Relaxed structures from a DFT study of these cases:
- Ni (Fm-3m)
- pseudomorphic Ni on Co(0001)

They can include metastable forms and reference structures, such as a clean host or a free molecule. Learned potentials proposed many of the starting structures, and made any amorphous part.

Whole layers (Co8Ni, net moment 14.9 μB), relaxed in r2SCAN+rVV10 with the first 2 atoms held:
9
Lattice="2.4639 0 0 1.232 2.1338 0 0 0 36" pbc="T T F"
Co 0 0 2
Co 2.464 1.423 4.003
Co 0 0 6.062
Co 2.464 1.423 8.022
Co 0 0 10.088
Co 2.464 1.422 12.047
Co 1.233 2.133 14.114
Co 2.464 1.422 16.083
Ni 1.232 2.133 18.07

Whole layers (Co8Ni, net moment 14.9 μB), relaxed in r2SCAN+rVV10 with the first 2 atoms held:
9
Lattice="2.4639 0 0 1.232 2.1338 0 0 0 36" pbc="T T F"
Co 0 0 2
Co 2.464 1.423 4.003
Co 1.232 2.133 6.063
Co 2.464 1.421 8.025
Co 1.232 2.133 10.091
Co 2.464 1.421 12.051
Co 1.232 2.133 14.112
Co 2.464 1.421 16.091
Ni 1.232 0.71 18.084

Whole layers (Co8Ni, net moment 13.5 μB), relaxed in PBEsol with the first 2 atoms held:
9
Lattice="2.4567 0 0 1.2284 2.1276 0 0 0 35.8949" pbc="T T F"
Co 0 0 1.994
Co 2.457 1.418 3.992
Co 0 0 5.994
Co 2.457 1.418 7.965
Co 0 0 9.955
Co 2.457 1.418 11.927
Co 0 0 13.924
Co 2.457 1.418 15.89
Ni 0 0 17.85

Whole layers (Co8Ni, net moment 13.6 μB), relaxed in rev-vdW-DF2 with the first 2 atoms held:
9
Lattice="2.4786 0 0 1.2393 2.1465 0 0 0 36.2149" pbc="T T F"
Co 0 0 2.012
Co 2.479 1.431 4.027
Co 0 0 6.048
Co 2.479 1.431 8.037
Co 0 0 10.047
Co 2.479 1.431 12.037
Co 0 0 14.052
Co 2.479 1.431 16.036
Ni 0 0 18.018

Whole layers (Co8Ni, net moment 14.2 μB), relaxed in RPBE with the first 2 atoms held:
9
Lattice="2.5156 0 0 1.2578 2.1786 0 0 0 36.7553" pbc="T T F"
Co 0 0 2.042
Co 2.516 1.452 4.087
Co 0 0 6.15
Co 2.516 1.452 8.17
Co 0 0 10.223
Co 2.516 1.452 12.243
Co 0 0 14.3
Co 2.516 1.452 16.317
Ni 0 0 18.33

Whole layers (Co8Ni2, net moment 15.5 μB), relaxed in r2SCAN+rVV10 with the first 2 atoms held:
10
Lattice="2.4639 0 0 1.232 2.1338 0 0 0 36" pbc="T T F"
Co 0 0 2
Co 2.464 1.423 4.003
Co 2.463 0.006 6.06
Co 2.463 1.429 8.02
Co 2.463 0.012 10.083
Co 2.463 1.435 12.044
Co 2.462 0.016 14.104
Co 2.462 1.44 16.064
Ni 2.462 0.018 18.072
Ni 1.23 0.731 20.066

Whole layers (Co8Ni2, net moment 15.6 μB), relaxed in r2SCAN+rVV10 with the first 2 atoms held:
10
Lattice="2.4639 0 0 1.232 2.1338 0 0 0 36" pbc="T T F"
Co 0 0 2
Co 2.464 1.423 4.003
Co 2.463 0 6.06
Co 2.463 1.422 8.021
Co 2.463 0 10.085
Co 2.462 1.422 12.044
Co 2.461 0 14.107
Co 2.461 1.423 16.065
Ni 2.461 0 18.074
Ni 2.46 1.423 20.074

Whole layers (Co8Ni2, net moment 14.1 μB), relaxed in PBEsol with the first 2 atoms held:
10
Lattice="2.4567 0 0 1.2284 2.1276 0 0 0 35.8949" pbc="T T F"
Co 0 0 1.994
Co 2.457 1.418 3.992
Co 2.456 0.002 5.996
Co 2.456 1.422 7.968
Co 2.456 0.005 9.96
Co 2.456 1.425 11.935
Co 2.456 0.008 13.932
Co 2.456 1.427 15.901
Ni 2.456 0.009 17.885
Ni 1.227 0.718 19.874

Whole layers (Co8Ni2, net moment 14.3 μB), relaxed in rev-vdW-DF2 with the first 2 atoms held:
10
Lattice="2.4786 0 0 1.2393 2.1465 0 0 0 36.2149" pbc="T T F"
Co 0 0 2.012
Co 2.479 1.431 4.027
Co 1.239 2.146 6.05
Co 2.479 1.43 8.039
Co 1.239 2.146 10.048
Co 2.479 1.43 12.04
Co 1.239 2.145 14.055
Co 2.479 1.429 16.04
Ni 1.239 2.144 18.042
Ni 1.24 0.713 20.054

Whole layers (Co8Ni2, net moment 14.8 μB), relaxed in RPBE with the first 2 atoms held:
10
Lattice="2.5156 0 0 1.2578 2.1786 0 0 0 36.7553" pbc="T T F"
Co 0 0 2.042
Co 2.516 1.452 4.087
Co 2.515 0.001 6.151
Co 2.515 1.454 8.172
Co 2.515 0.002 10.225
Co 2.515 1.454 12.249
Co 2.515 0.002 14.304
Co 2.515 1.455 16.322
Ni 2.515 0.002 18.36
Ni 1.257 0.729 20.404

Whole layers (Co8Ni3, net moment 16.4 μB), relaxed in r2SCAN+rVV10 with the first 2 atoms held:
11
Lattice="2.4639 0 0 1.232 2.1338 0 0 0 36" pbc="T T F"
Co 0 0 2
Co 2.464 1.423 4.003
Co 1.229 2.128 6.062
Co 2.461 1.415 8.021
Co 1.226 2.121 10.088
Co 2.457 1.41 12.047
Co 1.222 2.117 14.114
Co 2.454 1.405 16.072
Ni 1.221 2.114 18.087
Ni 1.22 0.69 20.106
Ni 2.452 1.401 22.08

Whole layers (Co8Ni3, net moment 16.4 μB), relaxed in r2SCAN+rVV10 with the first 2 atoms held:
11
Lattice="2.4639 0 0 1.232 2.1338 0 0 0 36" pbc="T T F"
Co 0 0 2
Co 2.464 1.423 4.003
Co 1.232 2.129 6.062
Co 2.464 1.416 8.023
Co 1.232 2.123 10.089
Co 2.464 1.411 12.05
Co 1.232 2.118 14.115
Co 2.463 1.406 16.077
Ni 1.231 2.116 18.084
Ni 1.231 0.692 20.11
Ni 1.231 2.114 22.101

Whole layers (Co8Ni3, net moment 14.7 μB), relaxed in PBEsol with the first 2 atoms held:
11
Lattice="2.4567 0 0 1.2284 2.1276 0 0 0 35.8949" pbc="T T F"
Co 0 0 1.994
Co 2.457 1.418 3.992
Co 1.228 2.127 5.994
Co 2.456 1.418 7.967
Co 1.228 2.126 9.956
Co 2.456 1.417 11.932
Co 1.227 2.126 13.928
Co 2.455 1.416 15.894
Ni 1.226 2.125 17.883
Ni 1.226 0.706 19.896
Ni 2.454 1.415 21.864

Whole layers (Co8Ni3, net moment 14.9 μB), relaxed in rev-vdW-DF2 with the first 2 atoms held:
11
Lattice="2.4786 0 0 1.2393 2.1465 0 0 0 36.2149" pbc="T T F"
Co 0 0 2.012
Co 2.479 1.431 4.027
Co 1.239 2.146 6.048
Co 2.478 1.43 8.038
Co 1.238 2.145 10.046
Co 2.478 1.429 12.038
Co 1.238 2.144 14.054
Co 2.477 1.428 16.036
Ni 1.238 2.143 18.044
Ni 1.237 0.712 20.078
Ni 2.477 1.428 22.069

Whole layers (Co8Ni3, net moment 15.5 μB), relaxed in RPBE with the first 2 atoms held:
11
Lattice="2.5156 0 0 1.2578 2.1786 0 0 0 36.7553" pbc="T T F"
Co 0 0 2.042
Co 2.516 1.452 4.087
Co 0 0 6.149
Co 2.516 1.452 8.17
Co 0 0 10.221
Co 2.516 1.452 12.243
Co 0 0 14.301
Co 2.516 1.453 16.314
Ni 0 0 18.358
Ni 1.258 0.726 20.428
Ni 2.516 1.453 22.448

Whole layers (Co8Ni, net moment 14.9 μB), relaxed in r2SCAN+rVV10 with the first 2 atoms held:
9
Lattice="2.4639 0 0 1.232 2.1338 0 0 0 36" pbc="T T F"
Co 0 0 2
Co 2.464 1.423 4.003
Co 0 0 6.05
Co 2.463 1.423 8.027
Co 1.233 2.133 10.057
Co 2.463 1.423 12.058
Co 1.234 2.133 14.051
Ni 2.477 1.415 16.064
Co 2.432 0.019 18.05

Whole layers (Co8Ni, net moment 14.9 μB), relaxed in r2SCAN+rVV10 with the first 2 atoms held:
9
Lattice="2.4639 0 0 1.232 2.1338 0 0 0 36" pbc="T T F"
Co 0 0 2
Co 2.464 1.423 4.003
Co 2.464 0.001 6.029
Co 2.464 1.423 8.036
Co 2.464 0.001 10.026
Co 2.464 1.421 12.067
Co 2.464 0.001 14.03
Ni 2.464 1.432 16.057
Co 1.232 0.776 18.06

Whole layers (Co8Ni, net moment 13.6 μB), relaxed in PBEsol with the first 2 atoms held:
9
Lattice="2.4567 0 0 1.2284 2.1276 0 0 0 35.8949" pbc="T T F"
Co 0 0 1.994
Co 2.457 1.418 3.992
Co 1.229 2.127 5.992
Co 2.458 1.418 7.967
Co 1.23 2.127 9.948
Co 2.459 1.417 11.939
Co 1.231 2.126 13.909
Ni 2.46 1.417 15.913
Co 1.232 2.125 17.879

Whole layers (Co8Ni, net moment 13.7 μB), relaxed in rev-vdW-DF2 with the first 2 atoms held:
9
Lattice="2.4786 0 0 1.2393 2.1465 0 0 0 36.2149" pbc="T T F"
Co 0 0 2.012
Co 2.479 1.431 4.027
Co 2.478 0 6.046
Co 2.478 1.431 8.039
Co 2.478 0 10.038
Co 2.478 1.431 12.047
Co 2.478 0 14.033
Ni 2.478 1.431 16.058
Co 2.478 0 18.046

Whole layers (Co8Ni, net moment 14.3 μB), relaxed in RPBE with the first 2 atoms held:
9
Lattice="2.5156 0 0 1.2578 2.1786 0 0 0 36.7553" pbc="T T F"
Co 0 0 2.042
Co 2.516 1.452 4.087
Co 0 0 6.145
Co 2.516 1.452 8.174
Co 1.258 2.178 10.211
Co 2.516 1.452 12.258
Co 1.259 2.178 14.278
Ni 2.517 1.451 16.339
Co 1.26 2.177 18.357
